Relaxed structures from a DFT study of interstitial C in YAl3N4 (Cm)

They can include metastable forms and reference structures, such as a clean host or a free molecule. Learned potentials proposed many of the starting structures, and made any amorphous part.

A periodic cell (Al27CN36Y9, charge +2), relaxed in r2SCAN:
73
Lattice="0 -9.8123 0 9.1326 0 5.0285 -8.6343 -4.9061 5.0669" pbc="T T T"
N 0.105 -8.181 1.325
N 0.101 -1.636 1.334
N 0.154 -4.911 1.374
C 2.636 -9.88 1.905
Al 1.847 -4.905 2.124
Al 1.622 -7.847 2.248
Al 1.619 -1.956 2.269
Al -1.361 -8.181 2.484
Al -1.35 -4.907 2.471
Al -1.365 -1.635 2.489
N 4.72 -4.908 3.433
N -1.224 -9.812 3.45
N 4.816 -8.156 3.485
N -1.248 -6.544 3.463
N -1.252 -3.275 3.467
N 4.819 -1.665 3.489
N -4.631 -3.231 3.843
N -4.637 -6.555 3.857
Al -5.482 -4.889 3.936
N -4.643 -9.803 3.957
N 1.211 -8.134 4.028
N 1.249 -4.91 3.991
N 1.196 -1.693 4.05
Al -5.527 -11.44 4.411
Al -5.527 -8.171 4.417
Al 0.351 -9.818 4.512
Al 0.332 -6.513 4.543
Al 6.331 -4.905 4.461
Al 0.328 -3.308 4.55
Al 6.373 -8.078 4.573
Al 6.375 -1.735 4.573
Y 3.214 -8.193 4.994
Y 3.205 -4.903 5.035
Y 3.211 -1.617 4.989
Y -2.721 -9.815 5.066
Y -8.606 -8.214 5.053
Y -2.767 -6.525 5.064
Y -2.774 -3.296 5.064
N -5.657 -4.869 5.851
N 3.372 -6.565 6.347
N 3.371 -3.241 6.345
N -2.572 -11.465 6.395
N 3.358 -9.812 6.356
N -2.572 -8.166 6.396
N -2.406 -4.911 6.377
N 0.085 -9.812 6.513
N 6.052 -8.183 6.506
N 0.12 -6.572 6.519
N 6.029 -4.904 6.474
N 0.116 -3.246 6.523
N 6.054 -1.623 6.504
N -5.836 -11.444 6.575
N -5.84 -8.179 6.583
Al -0.87 -11.443 7.139
Al 5.057 -9.81 7.115
Al -0.87 -8.184 7.14
Al 5.097 -6.572 7.056
Al -0.706 -4.909 7.081
Al 5.099 -3.228 7.051
Al 1.859 -6.594 7.424
Al 1.855 -3.211 7.42
Al -4.016 -11.452 7.534
Al 1.865 -9.809 7.459
Al -4.018 -8.176 7.533
Al -3.231 -4.911 7.96
N 1.915 -4.902 8.333
N 1.991 -11.434 8.456
N 1.994 -8.184 8.457
N -1.396 -11.422 9.019
N -1.389 -8.202 9.023
N -1.496 -4.906 8.984
Y 0.519 -11.413 10.074
Y 0.505 -4.91 10.057

A periodic cell (Al27CN36Y9, charge +4), relaxed in r2SCAN:
73
Lattice="0 -9.8123 0 9.1326 0 5.0285 -8.6343 -4.9061 5.0669" pbc="T T T"
N 0.051 -8.311 1.345
N 2.484 -6.699 1.43
N 0.184 -4.971 1.371
N 0.22 -1.72 1.393
N 2.806 -0.067 1.568
Al 1.878 -4.929 2.145
Al 1.902 -1.718 2.139
Al 1.704 -8.368 2.165
Al -1.349 -8.181 2.508
Al -1.265 -4.952 2.484
Al -1.245 -1.621 2.481
Al 5.239 -6.569 2.946
Al -5.549 -11.434 3.301
N -1.261 -3.28 3.446
N 4.72 -1.693 3.442
N -1.26 -9.837 3.491
N -1.203 -6.546 3.482
N 4.84 -8.261 3.56
N 4.794 -4.893 3.599
N -4.604 -9.807 3.775
N 1.258 -8.216 3.986
N -4.606 -6.429 3.988
N 1.355 -4.919 4.001
N 1.293 -1.674 4.006
Al -5.484 -8.177 4.425
Al 0.394 -3.303 4.447
Al 6.388 -1.63 4.355
Al 0.372 -9.827 4.472
Al 6.439 -8.27 4.535
Al 0.416 -6.551 4.498
Al 6.47 -4.841 4.474
N -5.094 -12.753 4.637
Al -5.627 -4.91 4.655
Y 3.227 -8.078 4.994
Y -2.809 -3.372 4.99
Y 9.106 -0.136 5.038
Y 3.222 -11.418 5.061
Y -2.789 -9.96 5.068
Y -8.533 -8.225 5.087
Y -2.681 -6.62 5.104
Y -8.372 -11.539 5.171
Y 3.263 -4.728 5.153
C -5.023 -11.958 5.834
N -3.779 -11.599 6.228
N 0.099 -9.758 6.437
N 3.409 -9.768 6.358
N -2.576 -8.327 6.4
N 3.386 -6.424 6.361
N -2.573 -4.89 6.385
N 6.156 -4.901 6.45
N 0.159 -3.334 6.448
N 6.176 -1.53 6.404
N -5.767 -8.267 6.517
N 6.092 -8.082 6.484
N 0.1 -6.546 6.501
Al 5.466 -3.206 6.745
N 3.628 -3.027 6.822
Al 5.191 -9.67 7.012
Al -0.856 -8.181 7.114
Al 5.092 -6.476 7.135
Al -0.85 -4.926 7.106
Al -0.152 -11.433 7.31
Al 1.829 -9.602 7.34
Al -4.041 -8.246 7.521
Al 1.878 -6.499 7.474
Al 1.839 -3.378 7.487
Al -4.024 -4.928 7.559
N 1.676 -11.373 8.121
N 2.04 -8.116 8.438
N 2.003 -4.895 8.512
N -1.467 -11.452 8.763
N -1.326 -8.155 8.994
N -1.374 -4.93 8.953

A periodic cell (Al27CN36Y9, atomic moments summing to 1.2 μB), relaxed in r2SCAN:
73
Lattice="0 -9.8123 0 9.1326 0 5.0285 -8.6343 -4.9061 5.0669" pbc="T T T"
Y 0.08 -9.816 0.061
C 2.504 -9.815 1.406
N 0.003 -8.116 1.352
N 0.084 -4.908 1.393
N 0 -1.701 1.353
Al 1.659 -8.03 2.143
Al 1.79 -4.907 2.124
Al 1.658 -1.783 2.141
Al -1.433 -8.16 2.498
Al -1.399 -4.907 2.514
Al -1.435 -1.654 2.5
N -1.26 -9.813 3.444
N 4.682 -4.91 3.437
N 4.8 -8.174 3.463
N -1.331 -6.545 3.524
N -1.334 -3.27 3.523
N 4.8 -1.642 3.463
N -4.715 -6.577 3.854
N -4.713 -3.236 3.852
N -4.66 -9.812 3.965
N 7.231 -9.814 3.988
N 1.199 -8.152 3.982
N 1.194 -4.907 3.987
N 1.197 -1.662 3.982
Al -5.52 -4.906 4.235
Al -5.556 -11.438 4.448
Al 0.338 -9.813 4.479
Al -5.556 -8.189 4.451
Al 6.368 -8.151 4.539
Al 0.303 -6.539 4.539
Al 6.296 -4.908 4.468
Al 0.302 -3.278 4.537
Al 6.37 -1.667 4.537
Y 3.193 -8.203 4.964
Y 3.146 -4.909 5.029
Y 3.194 -1.617 4.965
Y -2.878 -13.158 5.131
Y -2.735 -9.815 5.064
Y -2.874 -6.471 5.129
N -4.836 -4.908 6.203
N 3.351 -6.58 6.313
N 3.345 -3.239 6.313
N -2.59 -11.471 6.391
N 3.316 -9.816 6.35
N -2.592 -8.159 6.391
N -2.209 -4.908 6.409
N 0.172 -13.031 6.541
N 0.058 -9.813 6.504
N 5.991 -8.188 6.509
N 0.174 -6.598 6.542
N 5.993 -4.905 6.491
N 5.994 -1.627 6.506
N -5.868 -11.439 6.56
N -5.867 -8.187 6.562
Al -0.879 -11.459 7.136
Al 5.014 -9.815 7.119
Al -0.88 -8.167 7.135
Al 5.043 -6.568 7.076
Al 5.04 -3.243 7.073
Al -0.608 -4.909 7.185
Al -4.047 -11.455 7.529
Al 1.835 -9.813 7.463
Al -4.046 -8.175 7.533
Al 1.898 -6.601 7.459
Al 1.894 -3.216 7.461
Al -3.491 -4.908 7.689
N 1.936 -4.909 8.372
N 1.976 -11.424 8.476
N 1.977 -8.204 8.478
N -1.438 -11.428 9.013
N -1.434 -8.201 9.013
Y 0.475 -11.408 10.08
Y 0.474 -8.219 10.081

A periodic cell (Al27CN36Y9, charge -2), relaxed in r2SCAN:
73
Lattice="0 -9.8123 0 9.1326 0 5.0285 -8.6343 -4.9061 5.0669" pbc="T T T"
N -0.028 -8.096 1.376
N 0.07 -4.908 1.399
N -0.029 -1.723 1.377
Al 1.701 -8.123 2.087
Al 1.785 -4.907 2.125
Al 1.701 -1.691 2.082
Al -1.449 -8.154 2.513
Al -1.415 -4.907 2.527
Al -1.451 -1.661 2.512
N 4.68 -4.907 3.447
N -1.282 -9.814 3.461
N 4.831 -8.182 3.49
N -1.367 -6.536 3.539
N -1.367 -3.278 3.538
N 4.828 -1.637 3.487
N -4.75 -6.594 3.827
N -4.744 -3.22 3.83
N -4.672 -9.812 3.961
N 7.32 -9.817 4.045
N 1.182 -8.153 3.969
N 1.178 -4.905 3.987
N 1.185 -1.66 3.966
Al -5.549 -4.907 4.38
Al -5.562 -11.446 4.452
Al 0.33 -9.814 4.465
Al -5.565 -8.182 4.451
Al 6.403 -8.186 4.547
Al 0.281 -6.548 4.533
Al 6.295 -4.91 4.474
Al 0.282 -3.265 4.531
Al 6.4 -1.632 4.548
Y 3.183 -8.209 4.929
Y 3.184 -1.606 4.93
Y 9.112 -6.515 5.027
Y 3.131 -4.907 5.028
Y 9.109 -3.302 5.027
Y -2.754 -9.82 5.072
Y -2.939 -13.201 5.176
Y -2.946 -6.433 5.172
Y -8.403 -4.911 5.181
N -4.662 -4.904 6.145
N 3.305 -9.814 6.342
N 3.354 -6.597 6.277
C -6.156 -4.904 6.326
N 3.353 -3.219 6.28
N -2.599 -11.474 6.401
N -2.599 -8.16 6.396
N 0.191 -13.001 6.531
N 0.051 -9.814 6.505
N 5.986 -8.191 6.522
N 0.193 -6.629 6.531
N -2.126 -4.912 6.453
N 5.984 -4.906 6.488
N 5.982 -1.622 6.521
N -5.864 -11.428 6.569
N -5.863 -8.196 6.567
Al -0.881 -11.468 7.132
Al 5.004 -9.81 7.118
Al -0.882 -8.161 7.13
Al 5.026 -6.574 7.08
Al 5.026 -3.24 7.082
Al -0.532 -4.909 7.243
Al 1.915 -6.603 7.448
Al 1.911 -3.212 7.448
Al -4.05 -11.469 7.544
Al 1.827 -9.814 7.461
Al -4.048 -8.161 7.541
Al -3.556 -4.908 7.608
N 1.905 -4.907 8.278
N 1.969 -11.418 8.475
N 1.966 -8.21 8.475
N -1.43 -11.428 9.018
N -1.434 -8.201 9.017

A periodic cell (Al27CN36Y9, charge -1, atomic moments summing to 0.6 μB), relaxed in r2SCAN:
73
Lattice="0 -9.8123 0 9.1326 0 5.0285 -8.6343 -4.9061 5.0669" pbc="T T T"
N 0.001 -8.119 1.365
N 0.076 -4.909 1.397
N 0 -1.698 1.366
Al 1.686 -8.104 2.127
Al 1.785 -4.908 2.13
Al 1.686 -1.711 2.126
Al -1.435 -8.163 2.505
Al -1.409 -4.907 2.517
Al -1.436 -1.652 2.505
N 4.68 -4.908 3.444
N -1.269 -9.814 3.457
N 4.818 -8.176 3.478
N -1.351 -6.543 3.528
N -1.351 -3.273 3.528
N 4.818 -1.642 3.478
N -4.743 -6.58 3.847
N -4.74 -3.232 3.848
N 1.19 -11.47 3.979
N -4.668 -9.811 3.967
N 7.272 -9.815 4.014
N 1.189 -8.157 3.979
N 1.185 -4.908 3.99
Al -5.576 -4.906 4.327
Al -5.562 -11.443 4.45
Al 0.332 -9.814 4.484
Al -5.564 -8.183 4.451
Al 6.387 -8.167 4.546
Al 0.291 -6.547 4.535
Al 6.297 -4.908 4.472
Al 0.291 -3.27 4.534
Al 6.388 -1.65 4.547
Y 3.189 -8.213 4.947
Y 3.189 -1.605 4.947
Y 9.114 -6.515 5.027
Y 3.136 -4.908 5.034
Y 9.114 -3.302 5.027
Y -2.746 -9.816 5.069
Y -2.909 -6.446 5.144
Y -8.469 -4.909 5.135
Y -2.908 -3.371 5.147
N -4.733 -4.905 6.201
N 3.356 -6.595 6.291
C -6.126 -4.909 6.319
N 3.354 -3.221 6.293
N -2.6 -11.476 6.394
N 3.311 -9.815 6.351
N -2.6 -8.154 6.392
N -2.157 -4.91 6.428
N 0.179 -13.008 6.527
N 0.047 -9.814 6.509
N 5.992 -8.188 6.518
N 0.181 -6.622 6.526
N 5.987 -4.907 6.492
N 5.991 -1.626 6.519
N -5.869 -11.445 6.572
N -5.869 -8.183 6.572
Al -0.884 -11.467 7.134
Al 5.01 -9.813 7.121
Al -0.885 -8.161 7.133
Al 5.03 -6.57 7.085
Al 5.03 -3.243 7.085
Al -0.555 -4.909 7.208
Al 1.902 -6.605 7.441
Al 1.899 -3.21 7.441
Al -4.049 -11.461 7.54
Al 1.828 -9.814 7.463
Al -4.048 -8.168 7.539
Al -3.505 -4.909 7.66
N 1.896 -4.908 8.279
N 1.968 -11.422 8.476
N 1.968 -8.206 8.475
N -1.431 -11.427 9.019
N -1.431 -8.201 9.019

A periodic cell (Al27CN36Y9, charge +1, atomic moments summing to 0.6 μB), relaxed in r2SCAN:
73
Lattice="0 -9.8123 0 9.1326 0 5.0285 -8.6343 -4.9061 5.0669" pbc="T T T"
N 0.089 -8.172 1.345
N 0.091 -1.643 1.344
N 0.144 -4.907 1.386
C 2.507 -9.826 1.905
Al 1.844 -4.911 2.129
Al 1.673 -7.971 2.253
Al 1.674 -1.854 2.253
Al -1.363 -8.176 2.495
Al -1.362 -4.906 2.475
Al -1.363 -1.635 2.495
N 4.73 -4.907 3.433
N -1.234 -9.813 3.463
N 4.846 -8.149 3.497
N -1.271 -6.534 3.477
N -1.27 -3.278 3.476
N 4.848 -1.665 3.493
N -4.628 -6.569 3.827
N -4.621 -3.234 3.815
N -4.643 -9.81 3.951
Al -5.491 -4.899 3.978
N 1.243 -4.907 3.998
N 1.176 -11.504 4.058
N 1.174 -8.123 4.06
Al -5.521 -11.456 4.417
Al -5.523 -8.169 4.42
Al 0.345 -9.814 4.525
Al 0.323 -6.515 4.541
Al 6.344 -4.908 4.46
Al 0.323 -3.299 4.541
Al 6.399 -8.082 4.584
Al 6.402 -1.732 4.581
Y 3.203 -8.207 4.958
Y 3.206 -4.908 5.024
Y 3.206 -1.605 4.956
Y -2.793 -13.107 5.071
Y -8.587 -11.418 5.067
Y -2.732 -9.816 5.071
Y -8.587 -8.21 5.066
Y -2.791 -6.521 5.073
Y -8.557 -4.908 5.05
N -5.779 -4.851 5.792
N 3.357 -9.814 6.345
N 3.371 -6.586 6.316
N 3.371 -3.227 6.313
N -2.569 -11.465 6.4
N -2.568 -8.166 6.399
N -2.393 -4.907 6.383
N 0.084 -9.814 6.531
N 6.055 -8.187 6.509
N 0.114 -6.57 6.525
N 6.025 -4.906 6.461
N 0.115 -3.245 6.523
N 6.056 -1.623 6.504
N -5.839 -11.449 6.582
N -5.838 -8.182 6.579
Al 5.091 -6.579 7.044
Al 5.093 -3.229 7.038
Al -0.865 -11.447 7.147
Al 5.057 -9.812 7.109
Al -0.864 -8.181 7.146
Al -0.694 -4.907 7.103
Al 1.864 -6.597 7.406
Al 1.864 -3.213 7.404
Al -4.022 -11.455 7.533
Al 1.872 -9.812 7.462
Al -4.02 -8.174 7.532
Al -3.228 -4.906 7.96
N 1.926 -4.904 8.284
N 2.001 -11.444 8.452
N 2.001 -8.181 8.452
N -1.372 -11.421 9.03
N -1.372 -8.207 9.029
N -1.468 -4.906 8.999

A periodic cell (Al27CN36Y9, charge +3, atomic moments summing to 0.5 μB), relaxed in r2SCAN:
73
Lattice="0 -9.8123 0 9.1326 0 5.0285 -8.6343 -4.9061 5.0669" pbc="T T T"
N 0.012 -8.335 1.314
N 2.382 -6.738 1.389
N 0.153 -4.988 1.357
N 0.223 -1.741 1.401
N 2.803 -0.079 1.563
Al 1.666 -8.383 2.133
Al 1.851 -4.966 2.125
Al 1.908 -1.734 2.139
Al -1.363 -8.206 2.502
Al -1.286 -4.969 2.488
Al -1.253 -1.633 2.479
Al 5.258 -6.518 2.929
Al -5.537 -11.459 3.345
N -1.3 -3.305 3.435
N 4.715 -1.676 3.448
N -1.249 -9.853 3.481
N 4.857 -8.228 3.52
N -1.197 -6.574 3.473
N 4.806 -4.854 3.629
N -4.593 -9.827 3.764
N 1.256 -8.229 3.959
N -4.617 -6.463 3.97
N 1.359 -4.939 3.984
N 1.307 -1.694 4.01
Al -5.465 -8.2 4.409
Al 0.402 -3.323 4.43
Al 6.381 -1.633 4.372
Al 0.378 -9.839 4.472
Al 6.435 -8.269 4.531
Al 0.418 -6.568 4.487
Al 6.47 -4.821 4.507
N -5.024 -12.764 4.661
Al -5.579 -4.892 4.65
Y 3.231 -8.085 4.958
Y 9.124 -0.159 5.024
Y -8.455 -11.55 5.117
Y 3.242 -11.442 5.091
Y -2.744 -9.929 5.107
Y -8.517 -8.244 5.082
Y -2.696 -6.561 5.077
Y -2.633 -12.986 5.2
Y 3.26 -4.712 5.17
C -5.083 -11.938 5.84
N -3.923 -11.444 6.255
N 3.409 -9.755 6.327
N 3.388 -6.437 6.338
N 0.133 -9.715 6.429
N -2.568 -8.261 6.404
N -2.559 -4.876 6.399
N 0.193 -3.374 6.435
N 6.181 -1.548 6.402
N -5.775 -8.289 6.518
N 6.079 -8.098 6.48
N 0.123 -6.547 6.5
N 6.15 -4.915 6.458
Al 5.487 -3.224 6.835
N 3.646 -3.037 6.856
Al 5.183 -9.69 7.011
Al -0.844 -8.161 7.113
Al 5.087 -6.492 7.125
Al -0.829 -4.948 7.112
Al -0.292 -11.428 7.191
Al 1.834 -9.621 7.337
Al -4.04 -8.235 7.521
Al 1.904 -6.509 7.477
Al 1.835 -3.371 7.495
Al -4.024 -4.922 7.553
N 1.684 -11.38 8.117
N 2.053 -8.129 8.435
N 2.032 -4.898 8.514
N -1.47 -11.439 8.813
N -1.313 -8.143 9
N -1.371 -4.934 8.957

A periodic cell (Al27CN36Y9, charge +4), relaxed in r2SCAN:
73
Lattice="0 -9.8123 0 9.1326 0 5.0285 -8.6343 -4.9061 5.0669" pbc="T T T"
N 0.109 -4.962 1.308
N 0.167 -1.697 1.324
N 0.192 -8.236 1.357
N 2.782 -6.638 1.534
N 2.633 -3.369 1.561
Al 1.858 -8.277 2.124
Al 1.664 -5.198 2.217
Al 1.796 -1.567 2.151
Al -1.255 -8.176 2.48
Al -1.332 -4.904 2.468
Al -1.279 -1.684 2.467
N -1.296 -9.846 3.431
N -1.248 -6.545 3.436
N -1.187 -3.289 3.441
N 4.669 -8.23 3.456
N 4.762 -4.974 3.482
N 4.735 -1.655 3.514
N -4.593 -6.578 3.79
N -4.644 -13.056 3.951
N 1.242 -8.229 3.982
N 1.268 -4.972 4.01
N 1.325 -1.646 3.986
Al 6.348 -8.18 4.348
Al -5.516 -4.974 4.386
Al 0.346 -9.86 4.471
Al 0.338 -6.576 4.492
Al 6.359 -5 4.506
Al 0.409 -3.294 4.49
Al 6.39 -1.59 4.457
Al -5.695 -11.645 4.64
N -5.165 -9.468 4.629
Y -2.853 -9.841 5.013
Y 9.056 -6.632 5.025
Y 3.232 -4.901 5.041
Y -2.694 -3.32 5.045
Y 3.243 -11.311 5.136
Y 3.161 -8.206 5.052
Y -2.759 -6.599 5.056
Y -8.575 -4.938 5.052
C -5.538 -8.82 5.635
N -2.433 -8.281 6.338
N 3.355 -3.197 6.339
N -2.61 -11.445 6.352
N 6.168 -8.093 6.404
N 3.389 -6.616 6.434
N 0.046 -6.509 6.436
N -2.606 -4.955 6.399
N 6.116 -1.658 6.437
N 0.156 -9.9 6.453
N -5.81 -4.991 6.504
N 6.062 -4.841 6.458
N 0.08 -3.282 6.485
Al 5.455 -9.772 6.723
N 3.618 -9.603 6.818
Al 5.22 -6.433 7.028
Al -0.886 -11.472 7.078
Al -0.704 -8.216 7.051
Al -0.894 -4.905 7.103
Al 5.064 -3.236 7.104
Al 1.709 -6.43 7.362
Al -4.038 -11.489 7.538
Al 1.768 -9.883 7.517
Al -4.069 -4.959 7.502
Al 1.838 -3.264 7.451
Al -3.326 -8.221 7.912
N 1.72 -8.126 8.229
Al 3.556 -8.063 8.15
N 2.001 -4.892 8.406
N 1.976 -11.467 8.504
N -1.429 -11.471 8.935
N -1.525 -8.199 8.916
N -1.382 -4.903 8.993
Y 0.474 -8.224 10.055

A periodic cell (Al27CN36Y9, charge +2), relaxed in r2SCAN:
73
Lattice="0 -9.8123 0 9.1326 0 5.0285 -8.6343 -4.9061 5.0669" pbc="T T T"
Y 0.033 -6.559 0.022
Y 0.016 -3.178 0.118
Y 0.012 -0.133 0.115
N 0.159 -8.274 1.335
N 0.16 -4.849 1.335
N 0.284 -1.655 1.837
Al 2.887 -1.656 1.924
Al 1.892 -8.208 2.066
Al 1.893 -4.915 2.067
Al -1.374 -8.194 2.444
Al -1.375 -4.928 2.441
Al -1.5 -11.468 2.638
C 1.155 -1.656 2.84
N 4.529 -1.655 3.29
N -1.187 -6.56 3.395
N -1.34 -9.773 3.501
N 4.753 -8.167 3.468
N 4.755 -4.955 3.468
N -1.343 -3.351 3.499
N -4.687 -9.857 3.863
N 1.279 -8.236 3.948
N 1.282 -4.891 3.949
N -4.687 -3.264 3.863
N -4.607 -6.563 3.967
N 7.215 -3.259 3.996
N 7.212 -0.054 3.994
N 0.816 -11.473 4.163
Al -5.556 -11.468 4.412
Al -5.504 -8.226 4.388
Al 0.416 -6.563 4.442
Al -5.501 -4.898 4.388
Al 6.358 -8.18 4.502
Al 6.362 -4.946 4.5
Al 6.285 -1.658 4.476
Al 0.213 -9.694 4.617
Al 0.213 -3.436 4.616
Y 2.958 -11.47 4.956
Y 3.219 -8.187 5.05
Y -2.858 -13.13 5.094
Y -2.856 -9.812 5.095
Y -2.645 -6.562 5.055
Y 3.219 -4.941 5.051
N 3.319 -9.884 6.317
N 3.318 -3.243 6.316
N -2.559 -11.47 6.395
N -5.583 -8.324 6.39
N -2.458 -8.189 6.412
N 3.347 -6.565 6.425
N -2.458 -4.936 6.412
N -5.583 -4.802 6.387
N -5.813 -11.469 6.526
N 6.012 -8.197 6.482
N 0.142 -6.563 6.509
N 6.012 -4.926 6.479
N 6.048 -1.655 6.48
N 0.11 -9.811 6.57
N 0.107 -3.315 6.57
Al 5.034 -9.845 7.072
Al 5.069 -6.561 7.122
Al 5.034 -3.277 7.071
Al -0.858 -11.469 7.16
Al -0.794 -8.185 7.188
Al -0.795 -4.942 7.187
Al -3.872 -14.627 7.534
Al -4.022 -11.467 7.531
Al 1.868 -9.835 7.512
Al -3.874 -8.308 7.533
Al 1.854 -6.562 7.503
Al 1.868 -3.291 7.509
N 1.96 -11.47 8.473
N 1.939 -8.195 8.532
N 1.941 -4.93 8.532
N -1.387 -11.471 9.034

A periodic cell (Al27CN36Y9, charge +1, atomic moments summing to 0.6 μB), relaxed in r2SCAN:
73
Lattice="0 -9.8123 0 9.1326 0 5.0285 -8.6343 -4.9061 5.0669" pbc="T T T"
N 0.05 -8.162 1.336
N 0.048 -1.652 1.337
N 0.095 -4.908 1.397
C 2.585 -9.814 1.715
Al 1.801 -4.908 2.124
Al 1.657 -7.99 2.203
Al 1.658 -1.823 2.202
Al -1.399 -8.165 2.505
Al -1.399 -4.907 2.505
Al -1.401 -1.65 2.505
N -1.26 -9.814 3.446
N 4.7 -4.908 3.428
N 4.798 -8.158 3.478
N -1.324 -6.542 3.515
N -1.323 -3.272 3.515
N 4.801 -1.659 3.479
N -4.694 -6.588 3.809
N -4.692 -3.224 3.813
N 7.105 -9.815 3.934
N 1.176 -11.484 4.015
N -4.648 -9.812 3.956
N 1.175 -8.143 4.016
N 1.197 -4.908 3.988
Al -5.48 -4.907 4.062
Al -5.55 -11.433 4.419
Al -5.55 -8.192 4.421
Al 0.323 -9.814 4.499
Al 0.298 -6.529 4.543
Al 6.311 -4.909 4.463
Al 0.3 -3.288 4.543
Al 6.347 -8.081 4.572
Al 6.35 -1.737 4.572
Y 9.076 -9.813 5.019
Y 3.181 -8.202 4.97
Y 3.157 -4.91 5.008
Y 3.182 -1.617 4.97
Y -2.882 -13.14 5.114
Y -2.728 -9.812 5.072
Y -2.886 -6.488 5.113
N -5.068 -4.914 6.011
N 3.342 -6.569 6.314
N 3.341 -3.25 6.316
N -2.59 -11.474 6.397
N 3.329 -9.816 6.35
N -2.591 -8.153 6.398
N -2.304 -4.908 6.391
N 0.061 -9.814 6.51
N 6.021 -8.186 6.503
N 0.15 -6.58 6.547
N 5.995 -4.907 6.475
N 0.149 -3.238 6.544
N 6.02 -1.631 6.503
N -5.869 -11.442 6.556
N -5.87 -8.186 6.556
Al 5.058 -6.577 7.045
Al 5.057 -3.237 7.048
Al -0.88 -11.455 7.139
Al 5.03 -9.813 7.112
Al -0.881 -8.172 7.139
Al -0.654 -4.91 7.101
Al -4.051 -11.452 7.528
Al 1.838 -9.814 7.458
Al -4.052 -8.176 7.529
Al 1.882 -6.597 7.457
Al 1.88 -3.219 7.455
Al -3.251 -4.907 7.913
N 1.923 -4.907 8.416
N 1.973 -11.426 8.463
N 1.974 -8.202 8.464
N -1.411 -11.424 9.021
N -1.41 -8.206 9.022
Y 0.502 -11.412 10.089
Y 0.502 -8.217 10.091

A periodic cell (Al54CN72Y18, charge +2), relaxed in r2SCAN:
145
Lattice="-6.4205 -3.2708 -10.0826 -5.9223 -11.4476 0.0128 -11.8446 6.5415 0.0256" pbc="T T T"
Y -12.325 -11.513 -10.065
Y -18.234 0.13 -9.935
Y -18.201 3.154 -9.906
N -18.037 -8.143 -8.78
N -15.245 -0.113 -8.752
N -12.122 -0.027 -8.797
N -12.171 -13.167 -8.695
N -12.199 -9.858 -8.736
N -21.16 -8.055 -8.734
N -12.202 -6.563 -8.746
N -18.126 -4.858 -8.738
N -12.203 -3.284 -8.75
N -18.117 -1.534 -8.702
N -15.431 -9.817 -8.605
N -9.534 -8.192 -8.632
N -15.445 -6.527 -8.612
N -21.371 -4.906 -8.6
N -9.504 -4.917 -8.595
N -15.467 -3.259 -8.615
N -9.512 -1.646 -8.608
N -17.988 1.626 -8.184
Al -15.384 1.64 -8.124
Al -10.499 -9.827 -7.994
Al -16.37 -8.171 -8.013
Al -10.512 -6.574 -7.988
Al -22.284 -6.541 -7.96
Al -16.42 -4.896 -7.99
Al -10.509 -3.257 -7.989
Al -16.385 -1.626 -7.986
Al -10.458 -0.001 -8.028
Al -13.681 -9.826 -7.627
Al -19.423 -8.029 -7.622
Al -13.686 -6.553 -7.633
Al -19.603 -4.867 -7.623
Al -13.693 -3.304 -7.643
Al -19.647 -1.633 -7.6
Al -7.788 -1.635 -7.619
Al -13.514 -0.141 -7.646
Al -7.934 -4.909 -7.429
C -17.101 1.633 -7.188
N -13.756 1.638 -6.832
N -13.59 -4.921 -6.656
N -13.563 -11.457 -6.633
N -13.598 -8.194 -6.638
N -7.772 -6.598 -6.563
N -19.477 -6.479 -6.604
N -19.476 -3.254 -6.629
N -7.751 -3.217 -6.569
N -13.577 -1.686 -6.631
N -17.083 -8.185 -6.151
N -11.159 0.013 -6.168
N -11.057 -9.821 -6.121
N -11.124 -6.558 -6.146
N -16.979 -4.895 -6.112
N -11.104 -3.278 -6.14
N -5.138 -1.674 -6.113
N -17.009 -1.592 -6.1
N -5.585 -4.907 -5.883
Al -11.952 -11.445 -5.601
Al -11.983 -8.201 -5.616
Al -17.875 -6.506 -5.569
Al -11.987 -4.918 -5.638
Al -17.872 -3.273 -5.591
Al -11.978 -1.655 -5.603
Al -12.018 1.638 -5.631
Al -6.22 -6.677 -5.454
Al -6.205 -3.13 -5.457
Y -15.132 -8.169 -5.054
Y -9.198 0.014 -5.081
Y -15.259 1.649 -5.102
Y -9.123 -9.832 -5.025
Y -9.277 -6.575 -4.956
Y -15.056 -4.914 -5.018
Y -9.251 -3.258 -4.96
Y -15.073 -1.64 -5.017
Y -3.197 -1.631 -5.015
N -8.995 -8.221 -3.655
N -14.948 -6.561 -3.668
N -9.004 -4.914 -3.668
N -14.94 -3.277 -3.675
N -9.019 -1.576 -3.688
N -14.95 0.062 -3.74
N -9.031 1.646 -3.726
N -14.924 3.212 -3.704
N -8.965 -11.457 -3.648
N -12.245 -8.191 -3.575
N -12.255 -4.914 -3.592
N -12.27 -1.622 -3.6
N -6.317 -0.005 -3.584
N -12.269 1.638 -3.61
N -6.356 -6.569 -3.503
N -18.174 -6.548 -3.547
N -18.169 -3.275 -3.543
N -6.36 -3.234 -3.506
Al -13.215 -6.558 -2.966
Al -13.211 -3.262 -2.976
Al -13.239 0.025 -2.973
Al -7.306 1.622 -3.004
Al -7.305 -8.205 -2.898
Al -19.104 -4.909 -2.877
Al -7.319 -4.908 -2.915
Al -7.327 -1.597 -2.927
Al -13.211 3.252 -2.934
Al -10.481 -8.215 -2.554
Al -16.425 -6.545 -2.553
Al -10.491 -4.912 -2.562
Al -16.421 -3.269 -2.56
Al -4.552 -3.269 -2.577
Al -10.504 -1.607 -2.58
Al -16.397 0.009 -2.554
Al -4.548 -0.009 -2.586
Al -10.504 1.638 -2.593
N -10.324 -9.846 -1.569
N -10.356 -6.559 -1.597
N -4.423 -4.895 -1.602
N -10.359 -3.257 -1.619
N -16.274 -1.624 -1.588
N -4.393 -1.643 -1.597
N -10.391 0.013 -1.596
N -16.322 -4.9 -1.528
N -10.413 3.259 -1.548
N -7.865 1.603 -1.164
N -13.783 -6.544 -1.103
N -7.87 -4.907 -1.062
N -13.76 -3.238 -1.136
N -7.873 -1.624 -1.074
N -13.779 0.011 -1.103
N -7.845 -8.193 -1.042
N -1.836 -0.018 -1.017
N -13.706 3.27 -1.034
Al -8.714 3.224 -0.663
Al -8.739 -6.554 -0.556
Al -14.623 -4.858 -0.646
Al -2.809 -4.897 -0.578
Al -8.75 -3.267 -0.566
Al -14.654 -1.623 -0.587
Al -2.796 -1.639 -0.574
Al -8.764 0 -0.587
Al -8.716 -9.835 -0.53
Y -11.853 -6.537 0
Y -5.929 -4.942 0.004
Y -11.852 -3.222 -0.019
Y -5.93 -1.657 -0.012
Y -11.868 0.075 0.018
Y -5.952 1.604 -0.045
